Relaxed point defects in Mg4CN4 (Pnma)

Each is one defect in a periodic cell, named by the atoms that it adds and removes. Nearby atoms may have rearranged, and its site needn't be the most stable one. Unless it was free, the lattice is the bulk crystal's, which may come from another functional.

One N vacancy (C12Mg48N47, atomic moments summing to 0.5 μB), loosely relaxed in r2SCAN:
107
Lattice="0 -9.5164 0 -10.1438 0 0 0 0 -12.4549" pbc="T T T"
N -2.806 -8.722 -12.17
N -2.827 -5.551 -12.16
N -2.825 -2.377 -12.16
Mg -9.055 -8.722 -11.838
Mg -9.074 -5.56 -11.835
Mg -9.074 -2.365 -11.833
C -3.843 -8.697 -11.514
C -3.877 -5.527 -11.525
C -3.875 -2.354 -11.523
N -0.195 -7.137 -11.042
N -0.204 -3.965 -11.048
N -0.195 -0.793 -11.041
N -4.856 -8.676 -10.801
Mg -6.546 -7.12 -10.769
N -4.904 -5.506 -10.834
N -4.901 -2.334 -10.831
Mg -6.549 -0.791 -10.768
Mg -6.552 -3.955 -10.74
Mg -1.363 -8.724 -10.459
Mg -1.382 -5.558 -10.459
Mg -1.38 -2.374 -10.456
N -7.664 -8.715 -10.03
N -7.678 -5.547 -9.934
N -7.677 -2.369 -9.932
Mg -8.942 -7.163 -9.481
Mg -8.964 -3.958 -9.507
Mg -8.943 -0.75 -9.473
Mg -3.895 -7.156 -9.174
Mg -3.902 -3.964 -9.184
Mg -3.888 -0.779 -9.17
N -2.563 -8.724 -8.723
N -2.621 -5.556 -8.737
N -2.614 -2.375 -8.733
Mg -6.55 -8.72 -8.221
Mg -6.462 -5.55 -8.213
Mg -6.46 -2.372 -8.212
Mg -1.477 -7.134 -7.912
N -9.994 -5.606 -7.856
Mg -1.489 -3.97 -7.945
N -9.987 -2.411 -7.852
Mg -1.453 -0.791 -7.908
N -9.761 -8.801 -7.673
N -5.299 -7.148 -7.618
N -5.279 -3.963 -7.619
N -5.298 -0.777 -7.618
C -8.967 -5.601 -7.168
C -8.96 -2.387 -7.164
C -8.689 -8.756 -7.017
Mg -4.029 -8.723 -6.833
Mg -3.984 -5.549 -6.848
Mg -3.979 -2.378 -6.847
N -7.915 -5.599 -6.534
N -7.909 -2.352 -6.53
N -2.275 -7.133 -5.927
N -2.255 -3.972 -5.94
N -2.275 -0.808 -5.926
Mg -6.096 -7.09 -5.587
Mg -6.115 -3.961 -5.598
Mg -6.095 -0.838 -5.587
C -1.23 -7.124 -5.279
C -1.2 -3.971 -5.31
C -1.229 -0.816 -5.278
N -4.874 -8.723 -4.824
N -4.86 -5.547 -4.813
N -4.859 -2.382 -4.813
Mg -8.722 -8.724 -4.679
N -0.218 -7.11 -4.567
N -0.168 -3.969 -4.628
N -0.219 -0.827 -4.564
Mg -8.681 -5.544 -4.536
Mg -8.682 -2.383 -4.535
Mg -3.688 -7.141 -4.221
Mg -3.678 -3.966 -4.234
Mg -3.687 -0.79 -4.221
N -7.554 -7.143 -3.784
N -7.554 -0.783 -3.782
N -7.54 -3.963 -3.719
Mg -6.291 -8.719 -3.316
Mg -6.259 -5.551 -3.271
Mg -6.259 -2.372 -3.271
Mg -1.188 -8.724 -2.952
Mg -1.183 -5.56 -2.954
Mg -1.183 -2.369 -2.954
N -2.477 -7.138 -2.504
N -2.464 -3.965 -2.518
N -2.478 -0.792 -2.503
Mg -8.78 -7.146 -2.029
Mg -8.763 -3.963 -1.988
Mg -8.78 -0.781 -2.029
Mg -3.606 -8.725 -1.709
N -5.263 -7.158 -1.665
Mg -3.596 -5.55 -1.707
Mg -3.596 -2.384 -1.707
N -5.263 -0.822 -1.663
N -5.247 -3.989 -1.627
N -9.948 -8.722 -1.407
N -9.942 -5.553 -1.412
N -9.942 -2.375 -1.411
C -6.284 -7.14 -0.963
C -6.285 -0.812 -0.962
C -6.271 -3.975 -0.93
Mg -1.07 -7.142 -0.61
Mg -1.068 -3.964 -0.616
Mg -1.07 -0.788 -0.609
N -7.329 -7.118 -0.321
N -7.319 -3.959 -0.291
N -7.331 -0.801 -0.321

One N vacancy (C12Mg48N47, charge +2, atomic moments summing to 0.3 μB), relaxed in r2SCAN:
107
Lattice="0 -9.5164 0 -10.1438 0 0 0 0 -12.4549" pbc="T T T"
N -2.8 -8.722 -12.167
N -2.785 -5.557 -12.184
N -2.785 -2.371 -12.182
Mg -9.052 -5.556 -11.828
Mg -9.051 -2.377 -11.828
Mg -8.945 -8.725 -11.633
C -3.858 -8.711 -11.533
C -3.84 -5.545 -11.547
C -3.84 -2.362 -11.544
N -0.176 -7.152 -11.097
N -0.185 -3.965 -11.062
N -0.176 -0.78 -11.098
N -4.889 -8.702 -10.855
N -4.867 -5.528 -10.866
N -4.867 -2.36 -10.863
Mg -6.533 -3.964 -10.763
Mg -6.527 -7.129 -10.736
Mg -6.527 -0.798 -10.737
Mg -1.366 -8.725 -10.473
Mg -1.35 -5.54 -10.431
Mg -1.35 -2.39 -10.429
N -7.657 -5.55 -9.958
N -7.656 -2.381 -9.957
N -7.673 -8.724 -9.929
Mg -8.949 -7.106 -9.455
Mg -8.94 -3.966 -9.504
Mg -8.95 -0.827 -9.455
Mg -3.868 -7.142 -9.182
Mg -3.865 -3.968 -9.186
Mg -3.867 -0.792 -9.181
N -2.579 -8.724 -8.755
N -2.582 -5.557 -8.746
N -2.582 -2.376 -8.744
Mg -6.44 -8.725 -8.219
Mg -6.429 -5.55 -8.232
Mg -6.431 -2.382 -8.23
N -9.954 -8.718 -7.857
Mg -1.467 -7.145 -7.927
N -9.943 -5.556 -7.883
Mg -1.463 -3.965 -7.934
N -9.945 -2.362 -7.881
Mg -1.468 -0.785 -7.927
N -5.258 -7.14 -7.641
N -5.253 -3.966 -7.647
N -5.258 -0.794 -7.643
C -8.93 -8.724 -7.161
C -8.923 -5.555 -7.178
C -8.925 -2.378 -7.177
Mg -3.991 -8.725 -6.857
Mg -3.986 -5.55 -6.859
Mg -3.987 -2.382 -6.858
N -7.88 -8.732 -6.521
N -7.879 -5.555 -6.532
N -7.88 -2.393 -6.531
N -2.256 -7.132 -5.931
N -2.247 -3.964 -5.944
N -2.254 -0.792 -5.929
Mg -6.14 -7.132 -5.639
Mg -6.133 -3.962 -5.649
Mg -6.141 -0.797 -5.641
C -1.209 -7.177 -5.296
C -1.203 -4.007 -5.301
C -1.207 -0.837 -5.292
N -4.873 -8.723 -4.826
N -4.873 -5.549 -4.829
N -4.873 -2.376 -4.828
N -0.192 -7.225 -4.584
Mg -8.67 -5.541 -4.557
N -0.183 -4.043 -4.598
Mg -8.674 -2.4 -4.556
N -0.19 -0.865 -4.58
Mg -8.663 -8.729 -4.536
Mg -3.692 -3.962 -4.265
Mg -3.714 -7.131 -4.248
Mg -3.712 -0.795 -4.247
N -7.545 -7.127 -3.72
N -7.567 -3.964 -3.703
N -7.542 -0.799 -3.721
Mg -6.258 -8.719 -3.291
Mg -6.253 -5.527 -3.298
Mg -6.253 -2.398 -3.297
Mg -1.287 -8.718 -3.127
Mg -1.184 -5.541 -2.977
Mg -1.186 -2.374 -2.977
N -2.455 -7.141 -2.486
N -2.477 -3.958 -2.527
N -2.456 -0.776 -2.483
Mg -8.679 -7.011 -2.025
Mg -8.791 -3.967 -1.996
Mg -8.679 -0.925 -2.027
Mg -3.613 -8.72 -1.693
Mg -3.631 -5.524 -1.73
Mg -3.634 -2.402 -1.728
N -5.257 -7.154 -1.598
N -5.262 -3.984 -1.637
N -5.256 -0.817 -1.591
N -9.97 -5.588 -1.398
N -9.971 -2.346 -1.398
C -6.293 -7.172 -0.927
C -6.291 -3.974 -0.948
C -6.294 -0.775 -0.925
Mg -1.111 -3.964 -0.598
Mg -1.28 -6.97 -0.524
Mg -1.28 -0.959 -0.522
N -7.362 -7.187 -0.308
N -7.343 -3.962 -0.314
N -7.365 -0.733 -0.309

One N vacancy (C12Mg48N47, charge -2, atomic moments summing to 0.5 μB), relaxed in r2SCAN:
107
Lattice="0 -9.5164 0 -10.1438 0 0 0 0 -12.4549" pbc="T T T"
N -2.695 -8.821 -12.194
N -2.709 -5.619 -12.166
N -2.695 -2.426 -12.197
Mg -9.072 -5.489 -11.968
Mg -9.072 -2.329 -12.002
Mg -8.975 -8.665 -11.818
C -3.681 -9.27 -11.595
C -3.69 -6.087 -11.579
C -3.675 -2.897 -11.605
N -0.116 -7.087 -11.117
N -0.118 -3.893 -11.105
N -0.117 -0.726 -11.125
N -4.63 -6.558 -10.969
N -4.606 -3.374 -10.987
N -4.619 -0.211 -10.972
Mg -6.571 -7.074 -10.81
Mg -6.556 -3.907 -10.805
Mg -6.559 -0.748 -10.808
Mg -1.303 -8.648 -10.475
Mg -1.28 -5.475 -10.455
Mg -1.294 -2.326 -10.459
N -7.577 -8.675 -9.982
N -7.547 -5.499 -9.959
N -7.532 -2.327 -9.945
Mg -8.877 -7.047 -9.56
Mg -8.859 -3.898 -9.592
Mg -8.863 -0.763 -9.578
Mg -3.765 -7.069 -9.097
Mg -3.758 -3.929 -9.105
Mg -3.8 -0.739 -9.087
N -2.443 -5.504 -8.779
N -2.472 -8.673 -8.733
N -2.469 -2.327 -8.729
Mg -6.366 -8.678 -8.201
Mg -6.35 -5.506 -8.193
Mg -6.348 -2.34 -8.189
Mg -1.496 -0.737 -7.882
N -9.715 -7.635 -7.767
N -9.675 -4.445 -7.78
N -9.704 -1.274 -7.759
Mg -1.53 -7.076 -7.725
Mg -1.512 -3.936 -7.739
N -5.198 -7.092 -7.626
N -5.184 -3.923 -7.622
N -5.192 -0.741 -7.602
C -8.777 -8.072 -7.122
C -8.751 -4.898 -7.125
C -8.767 -1.734 -7.127
Mg -3.916 -8.594 -6.7
Mg -3.866 -5.502 -6.667
Mg -3.902 -2.408 -6.706
N -7.8 -8.521 -6.517
N -7.783 -5.351 -6.509
N -7.8 -2.192 -6.519
N -2.388 -6.949 -5.871
N -2.371 -4.058 -5.888
N -2.35 -0.738 -5.935
Mg -6.187 -7.064 -5.622
Mg -6.171 -3.939 -5.616
Mg -6.19 -0.744 -5.644
C -1.327 -6.282 -5.255
C -1.294 -0.767 -5.306
C -1.329 -4.722 -5.247
N -4.939 -8.671 -4.802
N -4.977 -5.499 -4.771
N -4.928 -2.34 -4.805
Mg -8.814 -8.57 -4.584
Mg -8.836 -5.502 -4.56
Mg -8.828 -2.448 -4.617
N -0.267 -0.785 -4.628
N -0.313 -6.936 -4.537
N -0.317 -4.078 -4.525
Mg -3.727 -7.054 -4.266
Mg -3.699 -3.943 -4.269
Mg -3.787 -0.744 -4.244
N -7.642 -0.723 -3.789
N -7.603 -7.058 -3.733
N -7.619 -3.892 -3.716
Mg -6.386 -2.312 -3.361
Mg -6.385 -8.662 -3.349
Mg -1.307 -8.501 -3.273
Mg -6.382 -5.476 -3.321
Mg -1.232 -2.464 -3.155
Mg -1.197 -5.497 -3.031
N -2.534 -0.71 -2.558
N -2.591 -3.905 -2.458
N -2.582 -7.062 -2.443
Mg -8.861 -7.05 -2.107
Mg -8.892 -3.932 -2.093
Mg -8.854 -0.754 -2.134
Mg -3.546 -8.657 -1.703
Mg -3.584 -5.468 -1.689
Mg -3.556 -2.298 -1.733
N -10.044 -2.309 -1.497
N -5.516 -1.82 -1.468
N -5.516 -8.202 -1.445
N -10.038 -5.528 -1.399
N -5.54 -5.026 -1.42
C -6.478 -7.739 -0.871
C -6.493 -4.535 -0.853
C -6.473 -1.359 -0.879
Mg -1.223 -0.843 -0.653
Mg -1.223 -6.983 -0.584
Mg -1.141 -3.902 -0.64
N -7.491 -7.289 -0.31
N -7.49 -4.06 -0.288
N -7.476 -0.906 -0.306

Sc in place of one Mg atom (C12Mg47N48Sc, charge +1), loosely relaxed in r2SCAN:
108
Lattice="0 -9.5164 0 -10.1438 0 0 0 0 -12.4549" pbc="T T T"
N -2.81 -8.725 -12.154
N -2.815 -5.552 -12.17
N -2.815 -2.379 -12.171
Mg -9.088 -8.723 -11.814
Mg -9.075 -5.548 -11.822
Mg -9.078 -2.383 -11.819
C -3.864 -8.722 -11.521
C -3.863 -5.55 -11.53
C -3.863 -2.375 -11.53
N -0.2 -7.134 -11.039
N -0.195 -3.967 -11.037
N -0.202 -0.795 -11.037
N -4.891 -8.718 -10.832
N -4.886 -5.549 -10.833
N -4.886 -2.37 -10.833
Mg -6.544 -7.139 -10.741
Mg -6.543 -3.965 -10.749
Mg -6.544 -0.793 -10.743
Mg -1.377 -8.721 -10.452
Mg -1.379 -5.549 -10.458
Mg -1.378 -2.383 -10.459
N -7.673 -8.725 -9.945
N -7.67 -5.552 -9.944
N -7.669 -2.38 -9.944
Mg -8.956 -7.137 -9.495
Mg -8.952 -3.966 -9.491
Mg -8.956 -0.797 -9.495
Mg -3.881 -7.132 -9.196
Mg -3.876 -3.965 -9.196
Mg -3.882 -0.799 -9.195
N -2.603 -8.724 -8.734
N -2.593 -5.553 -8.735
N -2.592 -2.377 -8.738
Mg -6.445 -8.723 -8.236
Mg -6.442 -5.548 -8.238
Mg -6.44 -2.383 -8.238
Mg -1.469 -7.137 -7.935
Mg -1.465 -3.964 -7.939
Mg -1.468 -0.792 -7.935
N -9.957 -8.712 -7.848
N -9.946 -5.54 -7.833
N -9.947 -2.366 -7.833
N -5.264 -7.138 -7.641
N -5.263 -3.967 -7.649
N -5.264 -0.791 -7.64
C -8.93 -8.717 -7.16
C -8.921 -5.553 -7.143
C -8.921 -2.363 -7.143
Mg -3.983 -8.723 -6.892
Mg -3.987 -5.544 -6.866
Mg -3.987 -2.387 -6.868
N -7.879 -8.723 -6.519
N -7.869 -5.566 -6.503
N -7.869 -2.362 -6.504
N -2.244 -7.152 -5.921
N -2.254 -3.964 -5.94
N -2.247 -0.775 -5.921
Mg -6.162 -7.098 -5.678
Mg -6.165 -0.832 -5.679
Mg -6.149 -3.963 -5.649
C -1.189 -7.146 -5.293
C -1.205 -3.964 -5.302
C -1.192 -0.783 -5.294
N -4.916 -8.725 -4.795
N -4.885 -5.55 -4.84
N -4.884 -2.379 -4.842
Mg -8.723 -8.723 -4.553
N -0.154 -7.138 -4.612
N -0.18 -3.964 -4.607
N -0.157 -0.79 -4.612
Mg -8.688 -5.533 -4.517
Mg -8.689 -2.395 -4.518
Mg -3.682 -7.113 -4.254
Mg -3.694 -3.965 -4.253
Mg -3.681 -0.819 -4.251
N -7.536 -7.151 -3.699
N -7.56 -3.963 -3.701
N -7.54 -0.777 -3.699
Mg -6.246 -5.514 -3.279
Mg -6.245 -2.411 -3.282
Sc -6.249 -8.724 -3.219
Mg -1.187 -5.542 -2.95
Mg -1.186 -2.386 -2.95
Mg -1.185 -8.723 -2.948
N -2.474 -7.134 -2.528
N -2.478 -3.964 -2.525
N -2.474 -0.794 -2.525
Mg -8.792 -7.124 -1.964
Mg -8.774 -3.965 -1.97
Mg -8.797 -0.802 -1.964
Mg -3.551 -8.723 -1.687
Mg -3.593 -5.544 -1.713
Mg -3.593 -2.388 -1.715
N -5.243 -7.163 -1.625
N -5.259 -3.985 -1.65
N -5.25 -0.81 -1.638
N -9.949 -8.721 -1.396
N -9.956 -5.547 -1.396
N -9.955 -2.383 -1.395
C -6.269 -7.143 -0.926
C -6.276 -3.977 -0.94
C -6.272 -0.811 -0.932
Mg -1.084 -7.13 -0.595
Mg -1.082 -3.965 -0.596
Mg -1.082 -0.799 -0.595
N -7.319 -7.131 -0.294
N -7.317 -3.966 -0.293
N -7.318 -0.801 -0.295

Sc in place of one Mg atom (C12Mg47N48Sc, charge -1), loosely relaxed in r2SCAN:
108
Lattice="0 -9.5164 0 -10.1438 0 0 0 0 -12.4549" pbc="T T T"
N -2.741 -8.76 -12.175
N -2.739 -5.581 -12.192
N -2.728 -2.412 -12.2
Mg -8.962 -2.533 -11.996
Mg -9.036 -8.921 -11.945
Mg -9.039 -5.66 -11.944
C -3.718 -8.318 -11.566
C -3.721 -5.149 -11.579
C -3.705 -1.975 -11.586
N -0.138 -7.28 -11.086
N -0.134 -4.106 -11.07
N -0.137 -0.936 -11.072
N -4.659 -7.876 -10.931
N -4.665 -4.727 -10.936
Mg -6.61 -4.134 -10.906
N -4.644 -1.536 -10.942
Mg -6.603 -0.979 -10.904
Mg -6.586 -7.31 -10.799
Mg -1.306 -8.873 -10.481
Mg -1.31 -5.696 -10.489
Mg -1.299 -2.526 -10.493
N -7.573 -8.903 -9.972
N -7.576 -5.727 -9.966
N -7.551 -2.557 -9.922
Mg -8.892 -7.301 -9.591
Mg -8.869 -4.115 -9.573
Mg -8.868 -0.977 -9.582
Mg -3.808 -7.284 -9.113
Mg -3.813 -4.119 -9.129
Mg -3.813 -0.947 -9.129
N -2.498 -8.887 -8.733
N -2.491 -5.717 -8.74
N -2.493 -2.544 -8.741
Mg -6.389 -8.87 -8.227
Mg -6.385 -5.686 -8.227
Mg -6.372 -2.525 -8.233
Mg -1.517 -7.306 -7.879
Mg -1.506 -4.137 -7.894
Mg -1.515 -0.967 -7.885
N -9.71 -7.794 -7.716
N -9.698 -4.63 -7.699
N -9.708 -1.447 -7.705
N -5.205 -7.277 -7.587
N -5.201 -4.109 -7.609
N -5.201 -0.92 -7.602
C -8.764 -8.241 -7.097
C -8.758 -5.093 -7.083
C -8.761 -1.9 -7.091
Mg -3.985 -8.876 -6.774
Mg -3.992 -2.54 -6.764
Mg -3.991 -5.691 -6.738
N -7.775 -8.682 -6.5
N -7.771 -5.55 -6.494
N -7.771 -2.347 -6.501
N -2.393 -3.971 -5.952
N -2.391 -7.131 -5.916
N -2.41 -0.759 -5.932
Mg -6.184 -0.975 -5.668
Mg -6.187 -7.252 -5.606
Mg -6.182 -4.12 -5.632
C -1.399 -3.501 -5.381
C -1.406 -0.312 -5.361
C -1.382 -6.686 -5.348
N -0.445 -9.376 -4.774
N -0.416 -6.237 -4.762
N -4.961 -5.694 -4.756
N -0.45 -3.019 -4.798
N -4.945 -2.52 -4.846
N -4.997 -8.872 -4.697
Mg -8.659 -8.859 -4.582
Mg -8.645 -2.551 -4.561
Mg -8.614 -5.7 -4.534
Mg -3.766 -7.262 -4.157
Mg -3.776 -4.102 -4.196
Mg -3.768 -0.977 -4.182
N -7.662 -0.928 -3.755
N -7.63 -7.304 -3.668
N -7.657 -4.102 -3.74
Mg -6.25 -2.558 -3.252
Sc -6.328 -8.966 -3.112
Mg -6.286 -5.57 -3.127
Mg -1.296 -8.872 -2.891
Mg -1.297 -5.7 -2.894
Mg -1.306 -2.533 -2.916
N -2.563 -7.292 -2.473
N -2.551 -4.122 -2.522
N -2.546 -0.943 -2.511
Mg -8.875 -7.272 -1.979
Mg -8.807 -4.092 -1.968
Mg -8.834 -0.952 -1.96
Mg -3.71 -5.649 -1.672
N -5.409 -3.944 -1.711
Mg -3.74 -2.543 -1.712
N -5.395 -1.079 -1.717
Mg -3.672 -8.94 -1.644
N -5.329 -7.254 -1.632
N -10.046 -2.523 -1.452
N -10.012 -8.866 -1.417
N -10.012 -5.685 -1.417
C -6.388 -3.39 -0.987
C -6.387 -1.628 -0.998
C -6.355 -7.245 -0.942
Mg -1.137 -7.282 -0.584
Mg -1.127 -4.094 -0.602
Mg -1.122 -0.97 -0.6
N -7.412 -1.058 -0.367
N -7.405 -7.253 -0.311
N -7.421 -3.935 -0.346

Sc in place of one Mg atom (C12Mg47N48Sc, charge -3), relaxed in r2SCAN:
108
Lattice="0 -9.5164 0 -10.1438 0 0 0 0 -12.4549" pbc="T T T"
N -2.72 -8.554 -12.175
N -2.729 -5.391 -12.161
N -2.719 -2.225 -12.183
Mg -8.943 -8.735 -11.91
Mg -9.018 -2.357 -11.858
Mg -9.025 -5.602 -11.801
C -3.694 -8.091 -11.569
C -3.706 -4.936 -11.558
C -3.696 -1.763 -11.58
N -0.136 -0.798 -11.058
N -0.126 -7.146 -10.969
N -0.124 -3.969 -10.983
N -4.631 -1.294 -10.963
N -4.627 -7.619 -10.946
N -4.645 -4.472 -10.938
Mg -6.608 -0.822 -10.858
Mg -6.622 -7.176 -10.833
Mg -6.609 -4.009 -10.754
Mg -1.284 -8.745 -10.425
Mg -1.298 -5.561 -10.392
Mg -1.294 -2.377 -10.416
N -7.554 -2.402 -9.979
N -7.532 -8.768 -9.929
N -7.588 -5.588 -9.901
Mg -8.938 -0.802 -9.479
Mg -8.894 -7.269 -9.38
Mg -8.915 -3.889 -9.385
Mg -3.774 -7.155 -9.087
Mg -3.771 -3.989 -9.077
Mg -3.77 -0.816 -9.108
N -2.519 -8.752 -8.725
N -2.501 -5.581 -8.681
N -2.518 -2.414 -8.719
Mg -6.4 -8.741 -8.192
Mg -6.359 -5.558 -8.214
Mg -6.41 -2.37 -8.192
N -9.814 -8.909 -7.91
Mg -1.341 -7.215 -7.898
Mg -1.341 -3.923 -7.88
N -9.801 -2.26 -7.915
Mg -1.318 -0.813 -7.935
N -9.878 -5.595 -7.822
N -5.2 -7.137 -7.591
N -5.206 -3.966 -7.589
N -5.164 -0.797 -7.621
C -8.831 -9.458 -7.195
C -8.826 -1.706 -7.191
C -8.855 -5.587 -7.138
Mg -3.944 -8.744 -6.818
Mg -3.943 -5.556 -6.766
Mg -3.961 -2.364 -6.785
N -7.795 -8.9 -6.56
N -7.805 -5.572 -6.497
N -7.796 -2.256 -6.538
N -2.378 -7.292 -5.945
N -2.343 -4.115 -5.929
N -2.357 -0.947 -5.94
Mg -6.279 -0.819 -5.758
Mg -6.217 -7.13 -5.71
Mg -6.196 -3.911 -5.633
C -1.393 -7.738 -5.345
C -1.367 -4.567 -5.322
C -1.376 -1.397 -5.336
N -4.965 -8.717 -4.803
N -4.964 -5.549 -4.778
N -4.957 -2.369 -4.763
Mg -8.651 -8.712 -4.694
N -0.448 -8.184 -4.726
N -0.428 -5.025 -4.696
N -0.436 -1.852 -4.71
Mg -8.605 -2.364 -4.626
Mg -8.622 -5.501 -4.524
Mg -3.769 -7.111 -4.199
Mg -3.778 -3.954 -4.184
Mg -3.771 -0.794 -4.213
N -7.673 -7.131 -3.751
N -7.642 -3.934 -3.666
N -7.694 -0.75 -3.692
Sc -6.306 -8.717 -3.237
Mg -6.294 -5.582 -3.174
Mg -6.315 -2.301 -3.169
Mg -1.304 -8.696 -2.867
Mg -1.295 -2.355 -2.851
Mg -1.302 -5.522 -2.834
N -2.565 -7.097 -2.503
N -2.575 -3.93 -2.472
N -2.562 -0.761 -2.51
Mg -8.858 -3.962 -1.956
Mg -8.827 -7.15 -1.924
Mg -8.839 -0.784 -1.928
Mg -3.724 -8.705 -1.679
N -5.411 -7.237 -1.683
Mg -3.722 -2.307 -1.666
N -5.396 -0.639 -1.681
Mg -3.722 -5.579 -1.649
N -5.344 -3.936 -1.639
N -10.053 -8.718 -1.39
N -10.015 -2.389 -1.357
N -10.011 -5.554 -1.347
C -6.401 -7.778 -0.967
C -6.394 -0.111 -0.967
C -6.357 -3.951 -0.933
Mg -1.1 -7.155 -0.517
Mg -1.122 -3.955 -0.507
Mg -1.108 -0.775 -0.537
N -7.42 -7.257 -0.305
N -7.397 -3.973 -0.284
N -7.414 -0.643 -0.32

Sc in place of one Mg atom (C12Mg47N48Sc, charge -2, atomic moments summing to 0.6 μB), loosely relaxed in r2SCAN:
108
Lattice="0 -9.5164 0 -10.1438 0 0 0 0 -12.4549" pbc="T T T"
N -2.715 -8.59 -12.191
N -2.731 -5.396 -12.185
N -2.714 -2.228 -12.173
Mg -9.033 -8.773 -11.842
Mg -9.066 -5.576 -11.826
Mg -9.043 -2.389 -11.779
C -3.696 -8.125 -11.598
C -3.712 -4.94 -11.584
C -3.699 -1.78 -11.573
N -0.153 -7.157 -11.051
N -4.634 -7.645 -10.993
N -4.654 -4.477 -10.968
N -0.133 -3.982 -10.971
N -0.133 -0.813 -10.971
N -4.642 -1.328 -10.95
Mg -6.589 -7.179 -10.755
Mg -6.615 -0.858 -10.816
Mg -6.614 -3.997 -10.746
Mg -1.307 -8.742 -10.419
Mg -1.316 -5.579 -10.418
Mg -1.316 -2.399 -10.391
N -7.558 -8.764 -9.981
N -7.573 -5.597 -9.969
N -7.597 -2.417 -9.894
Mg -8.964 -7.172 -9.465
Mg -8.918 -4.084 -9.36
Mg -8.909 -0.728 -9.37
Mg -3.77 -7.168 -9.124
Mg -3.783 -3.995 -9.1
Mg -3.773 -0.829 -9.096
N -2.521 -8.763 -8.725
N -2.527 -5.585 -8.728
N -2.51 -2.422 -8.686
Mg -6.407 -8.731 -8.204
Mg -6.424 -5.57 -8.185
Mg -6.359 -2.389 -8.218
N -9.807 -8.612 -7.921
Mg -1.32 -7.16 -7.938
N -9.813 -5.742 -7.913
Mg -1.355 -4.046 -7.893
Mg -1.351 -0.763 -7.892
N -9.878 -2.438 -7.833
N -5.176 -7.144 -7.652
N -5.21 -3.977 -7.612
N -5.204 -0.799 -7.606
C -8.827 -8.054 -7.203
C -8.835 -6.291 -7.19
C -8.854 -2.422 -7.149
Mg -3.947 -8.716 -6.838
Mg -3.946 -5.58 -6.814
Mg -3.937 -2.39 -6.795
N -7.784 -8.603 -6.562
N -7.801 -5.734 -6.542
N -7.803 -2.399 -6.51
N -2.373 -7.292 -5.95
N -2.335 -4.121 -5.943
N -2.336 -0.933 -5.935
Mg -6.269 -7.125 -5.783
Mg -6.17 -3.991 -5.687
Mg -6.207 -0.771 -5.719
C -1.388 -7.723 -5.344
C -1.35 -4.553 -5.334
C -1.354 -1.377 -5.332
N -4.972 -8.718 -4.766
N -4.944 -5.55 -4.801
N -4.935 -2.38 -4.808
Mg -8.648 -8.702 -4.701
N -0.442 -8.156 -4.709
N -0.403 -4.981 -4.698
N -0.407 -1.821 -4.708
Mg -8.595 -5.531 -4.649
Mg -8.623 -2.377 -4.549
Mg -3.761 -7.115 -4.227
Mg -3.747 -3.961 -4.223
Mg -3.759 -0.793 -4.213
N -7.646 -0.756 -3.766
N -7.672 -7.147 -3.662
N -7.643 -3.946 -3.695
Mg -6.314 -5.536 -3.271
Mg -6.275 -2.369 -3.251
Sc -6.324 -8.729 -3.163
Mg -1.268 -8.701 -2.871
Mg -1.279 -5.53 -2.868
Mg -1.273 -2.356 -2.859
N -2.556 -7.115 -2.501
N -2.547 -3.928 -2.498
N -2.527 -0.765 -2.513
Mg -8.882 -7.139 -1.968
Mg -8.852 -3.975 -1.966
Mg -8.824 -0.783 -1.94
Mg -3.65 -8.744 -1.678
N -5.354 -7.013 -1.665
Mg -3.656 -5.527 -1.688
N -5.338 -3.9 -1.679
Mg -3.676 -2.331 -1.673
N -5.313 -0.742 -1.675
N -10.014 -8.732 -1.359
N -10.017 -5.548 -1.356
N -9.997 -2.384 -1.353
C -6.465 -0.483 -1.124
C -6.37 -7.06 -0.951
C -6.344 -3.92 -0.957
Mg -1.114 -7.146 -0.526
Mg -1.112 -3.961 -0.511
Mg -1.109 -0.795 -0.521
N -7.399 -7.061 -0.281
N -7.376 -3.945 -0.296
N -7.39 -0.799 -0.295
